Relaxed crystal structures

Na3Ir(NO2)6 (R-3m), relaxed in r2SCAN:
{"group": "R-3m", "cell": {"a": 7.945, "c": 14.699}, "sites": [["Na", "3a", 0, 0, 0], ["Na", "6c", 0, 0, 0.2327], ["Ir", "3b", 0, 0, 0.5], ["N", "18h", 0.1256, 0.8744, 0.5771], ["O", "18h", 0.1243, 0.8757, 0.6607], ["O", "18h", 0.1284, 0.8716, 0.1292]]}

Na3IrH6 (P21/c), relaxed in r2SCAN:
{"group": "P2_1/n", "cell": {"a": 5.307, "b": 5.292, "c": 7.558, "beta": 90.09}, "sites": [["Ir", "2a", 0, 0, 0], ["Na", "2d", 0, 0, 0.5], ["Na", "4e", 1.0009, 0.4894, 0.2496], ["H", "4e", 0.0407, 0.0049, 0.2178], ["H", "4e", 0.2431, 0.3237, 0.5206], ["H", "4e", 0.1743, 0.259, 0.9812]]}

NaIr(SO4)2 (P-3), relaxed in r2SCAN:
{"group": "P-3", "cell": {"a": 4.677, "c": 7.696}, "sites": [["Ir", "1a", 0, 0, 0], ["Na", "1b", 0, 0, 0.5], ["S", "2d", "1/3", "2/3", 0.2318], ["O", "2d", "1/3", "2/3", 0.4199], ["O", "6g", 0.315, 0.3556, 0.1682]]}

NaIrP2O7 (P-31c), relaxed in r2SCAN:
{"group": "P-31c", "cell": {"a": 4.964, "c": 12.847}, "sites": [["Ir", "2b", 0, 0, 0], ["Na", "2a", 0, 0, 0.25], ["P", "4f", "1/3", "2/3", 0.1256], ["O", "2c", "1/3", "2/3", 0.25], ["O", "12i", 0.2856, 0.3471, 0.0995]]}

Na2Ir(HF2)F4 (C2/m), relaxed in r2SCAN:
{"group": "C2/m", "cell": {"a": 5.372, "b": 9.55, "c": 4.761, "beta": 92.44}, "sites": [["Na", "4g", 0, 0.3215, 0], ["Ir", "2c", 0, 0, 0.5], ["H", "2d", 0, 0.5, 0.5], ["F", "4i", 0.3454, 0, 0.3264], ["F", "8j", 0.1538, 0.1469, 0.752]]}

NaIr(HF2)2F2 (C2/m), relaxed in r2SCAN:
{"group": "C2/m", "cell": {"a": 8.731, "b": 6.317, "c": 5.125, "beta": 118.06}, "sites": [["Na", "2a", 0, 0, 0], ["Ir", "2d", 0, 0.5, 0.5], ["H", "4f", 0.25, 0.25, 0.5], ["F", "4i", 0.2776, 0, 0.1249], ["F", "8j", 0.1033, 0.2654, 0.3618]]}

Na8Ir(HF2)F10 (C2/m), relaxed in r2SCAN:
{"group": "C2/m", "cell": {"a": 6.413, "b": 19.343, "c": 5.508, "beta": 123.48}, "sites": [["Ir", "2a", 0, 0, 0], ["H", "2c", 0, 0, 0.5], ["Na", "4h", 0, 0.4111, 0.5], ["Na", "4g", 0, 0.1693, 0], ["Na", "4g", 0, 0.3364, 0], ["Na", "4h", 0, 0.2442, 0.5], ["F", "4i", 0.1434, 0, 0.4357], ["F", "8j", 0.2342, 0.0741, 0.0315], ["F", "8j", 0.2664, 0.1683, 0.507], ["F", "4e", 0.25, 0.25, 0]]}

Na5Ir2(HF2)F10 (P-1), no spin, relaxed in r2SCAN:
{"group": "P-1", "cell": {"a": 5.351, "b": 5.952, "c": 8.137, "alpha": 94.32, "beta": 85.96, "gamma": 86.59}, "sites": [["Ir", "1a", 0, 0, 0], ["Ir", "1h", 0.5, 0.5, 0.5], ["H", "1d", 0.5, 0, 0], ["Na", "1b", 0, 0, 0.5], ["Na", "2i", 0.5312, 0.8901, 0.2829], ["Na", "2i", 1.0197, 0.4471, 0.2214], ["F", "2i", 0.124, 0.0538, 0.2269], ["F", "2i", 0.637, 0.1144, 0.0603], ["F", "2i", 0.1369, 0.2894, 0.938], ["F", "2i", 0.3933, 0.5467, 0.2727], ["F", "2i", 0.8036, 0.6696, 0.4325], ["F", "2i", 0.344, 0.8149, 0.5603]]}

Na5Ir2(HF2)F10 (P-1), relaxed in r2SCAN:
{"group": "P-1", "cell": {"a": 5.351, "b": 5.954, "c": 8.135, "alpha": 94.33, "beta": 85.96, "gamma": 86.55}, "sites": [["Ir", "1a", 0, 0, 0], ["Ir", "1h", 0.5, 0.5, 0.5], ["H", "1d", 0.5, 0, 0], ["Na", "1b", 0, 0, 0.5], ["Na", "2i", 0.5314, 0.89, 0.2829], ["Na", "2i", 0.02, 0.4472, 0.2214], ["F", "2i", 0.1241, 0.0539, 0.2269], ["F", "2i", 0.637, 0.1145, 0.0603], ["F", "2i", 0.1368, 0.2893, 0.9378], ["F", "2i", 0.3936, 0.5466, 0.2725], ["F", "2i", 0.8037, 0.6694, 0.4327], ["F", "2i", 0.3442, 0.815, 0.5601]]}

Na5Ir2(HF2)F10 (C2), no spin, relaxed in r2SCAN:
{"group": "C2", "cell": {"a": 5.42, "b": 9.595, "c": 10.074, "beta": 91.6}, "sites": [["Ir", "2a", 0, 0, 0], ["H", "2a", 0, 0.5134, 0], ["Ir", "2b", 0, 0.3435, 0.5], ["Na", "2b", 0, 0.0108, 0.5], ["Na", "4c", -0.0123, 0.3325, 0.2098], ["Na", "4c", -0.0183, 0.6787, 0.2664], ["F", "4c", 0.346, 0.0056, 0.9202], ["F", "4c", 0.1425, 0.1454, 0.1233], ["F", "4c", 0.1205, 0.8493, 0.1232], ["F", "4c", 0.285, 0.3464, 0.3757], ["F", "4c", 0.8514, 0.4878, 0.3769], ["F", "4c", 0.849, 0.1967, 0.3788]]}

Na5Ir2(HF2)F10 (C2), no spin, relaxed in r2SCAN:
{"group": "C2", "cell": {"a": 5.566, "b": 9.395, "c": 10.126, "beta": 80.03}, "sites": [["Ir", "2a", 0, -0.0104, 0], ["H", "2a", 0, 0.49, 0], ["Ir", "2b", 0, 0.5, 0.5], ["Na", "2b", 0, 0.8508, 0.5], ["Na", "4c", 0.8979, 0.3106, 0.238], ["Na", "4c", 0.8822, 0.6741, 0.2388], ["F", "4c", 0.3709, -0.0101, 0.9226], ["F", "4c", 0.0942, 0.1394, 0.1215], ["F", "4c", 0.0961, 0.8412, 0.1231], ["F", "4c", 0.7575, 0.4943, 0.3735], ["F", "4c", 0.1575, 0.658, 0.3783], ["F", "4c", 0.1748, 0.3472, 0.3789]]}

Na5Ir2(HF2)F10 (C2), relaxed in r2SCAN:
{"group": "C2", "cell": {"a": 5.566, "b": 9.395, "c": 10.125, "beta": 80.04}, "sites": [["Ir", "2a", 0, 0.9896, 0], ["H", "2a", 0, 0.4899, 0], ["Ir", "2b", 0, 0.4999, 0.5], ["Na", "2b", 0, 0.8508, 0.5], ["Na", "4c", 0.8979, 0.3105, 0.238], ["Na", "4c", 0.8823, 0.674, 0.2387], ["F", "4c", 0.3708, 0.9898, 0.9226], ["F", "4c", 0.0943, 0.1393, 0.1215], ["F", "4c", 0.0961, 0.8411, 0.1231], ["F", "4c", 0.7575, 0.4942, 0.3735], ["F", "4c", 0.1575, 0.658, 0.3783], ["F", "4c", 0.1748, 0.3471, 0.3789]]}

Na5Ir2(HF2)F10 (C2), relaxed in PBEsol:
{"group": "C2", "cell": {"a": 5.644, "b": 9.421, "c": 10.194, "beta": 81.27}, "sites": [["Ir", "2a", 0, 0.9896, 0], ["H", "2a", 0, 0.4896, 0], ["Ir", "2b", 0, 0.5011, 0.5], ["Na", "2b", 0, 0.8559, 0.5], ["Na", "4c", 0.8896, 0.3077, 0.2403], ["Na", "4c", 0.8747, 0.6768, 0.2401], ["F", "4c", 0.3615, 0.9895, 0.927], ["F", "4c", 0.0861, 0.1384, 0.1236], ["F", "4c", 0.0881, 0.8422, 0.1252], ["F", "4c", 0.7595, 0.4951, 0.3735], ["F", "4c", 0.1494, 0.6587, 0.3806], ["F", "4c", 0.1671, 0.3489, 0.381]]}

Na5Ir2(HF2)F10 (C2), no spin, relaxed in r2SCAN:
{"group": "C2", "cell": {"a": 5.327, "b": 9.67, "c": 10.149, "beta": 80.36}, "sites": [["Ir", "2a", 0, 0, 0], ["H", "2a", 0, 0.5028, 0], ["Ir", "2b", 0, 0.8524, 0.5], ["Na", "2b", 0, 0.5185, 0.5], ["Na", "4c", 0.9212, 0.3317, 0.2335], ["Na", "4c", 0.8926, 0.6745, 0.2404], ["F", "4c", 0.38, 0.002, 0.9165], ["F", "4c", 0.0924, 0.1496, 0.12], ["F", "4c", 0.096, 0.8504, 0.1188], ["F", "4c", 0.731, 0.8504, 0.3796], ["F", "4c", 0.2037, 0.9923, 0.3749], ["F", "4c", 0.1739, 0.7026, 0.38]]}

Na5Ir2(HF2)F10 (C2), no spin, relaxed in r2SCAN:
{"group": "C2", "cell": {"a": 5.346, "b": 9.328, "c": 10.024, "beta": 91.7}, "sites": [["Ir", "2a", 0, -0.006, 0], ["H", "2a", 0, 0.5036, 0], ["Ir", "2b", 0, 0, 0.5], ["Na", "2b", 0, 0.331, 0.5], ["Na", "4c", 0.9913, 0.3261, 0.2249], ["Na", "4c", 0.9846, 0.6694, 0.2611], ["F", "4c", 0.348, -0.0019, 0.9173], ["F", "4c", 0.1482, 0.1445, 0.1213], ["F", "4c", 0.1337, 0.84, 0.1216], ["F", "4c", 0.3, -0.0053, 0.3805], ["F", "4c", 0.8483, 0.1516, 0.3772], ["F", "4c", 0.831, 0.8545, 0.3761]]}

Na5Ir2(HF2)F10 (P1), relaxed in r2SCAN:
{"group": "P1", "cell": {"a": 5.578, "b": 5.753, "c": 7.893, "alpha": 91.97, "beta": 89.3, "gamma": 89.07}, "sites": [["Ir", "1a", 0, 0, 0], ["Ir", "1a", 0.5215, 0.4731, 0.4973], ["H", "1a", 0.6782, 0.1679, 0.2471], ["Na", "1a", 0.0294, -0.0324, 0.4892], ["Na", "1a", 0.5079, 0.5242, -0.0007], ["Na", "1a", 0.4798, 0.0547, 0.7498], ["Na", "1a", 1.0315, 0.455, 0.2313], ["Na", "1a", 0.0221, 0.554, 0.7449], ["F", "1a", 0.1267, 0.0616, 0.2309], ["F", "1a", 0.8737, 0.9379, 0.7618], ["F", "1a", 0.701, 0.1846, 0.0986], ["F", "1a", 0.2842, 0.8186, 0.9193], ["F", "1a", 0.1694, 0.2978, 0.9425], ["F", "1a", 0.8523, 0.6952, 0.051], ["F", "1a", 0.404, 0.5416, 0.2675], ["F", "1a", 0.6408, 0.4102, 0.7342], ["F", "1a", 0.8307, 0.6354, 0.4494], ["F", "1a", 0.2238, 0.2978, 0.5595], ["F", "1a", 0.3497, 0.7557, 0.5865], ["F", "1a", 0.6825, 0.1721, 0.3886]]}

Na5Ir2(HF2)F10 (P1), relaxed in r2SCAN:
{"group": "P1", "cell": {"a": 5.539, "b": 5.78, "c": 7.98, "alpha": 88.44, "beta": 93.06, "gamma": 89.71}, "sites": [["Ir", "1a", 0, 0, 0], ["Ir", "1a", 0.4659, 0.5367, 0.5046], ["H", "1a", 0.2555, 0.8352, 0.2575], ["Na", "1a", -0.0492, 0.0291, 0.505], ["Na", "1a", 0.494, 0.5065, 0.0085], ["Na", "1a", 0.4473, 0.0769, 0.7541], ["Na", "1a", 0.9296, 0.4548, 0.2778], ["Na", "1a", -0.006, 0.5775, 0.7446], ["F", "1a", 0.1704, 1.0033, 0.2401], ["F", "1a", 0.8413, 0.9754, 0.7727], ["F", "1a", 0.7444, 0.2105, 0.0804], ["F", "1a", 0.2614, 0.7976, 0.917], ["F", "1a", 0.1795, 0.2826, 0.92], ["F", "1a", 0.8293, 0.7107, 0.0696], ["F", "1a", 0.3253, 0.6329, 0.2669], ["F", "1a", 0.5979, 0.449, 0.735], ["F", "1a", 0.778, 0.6991, 0.4705], ["F", "1a", 0.1599, 0.3555, 0.5382], ["F", "1a", 0.2824, 0.8164, 0.5764], ["F", "1a", 0.6441, 0.2591, 0.4316]]}
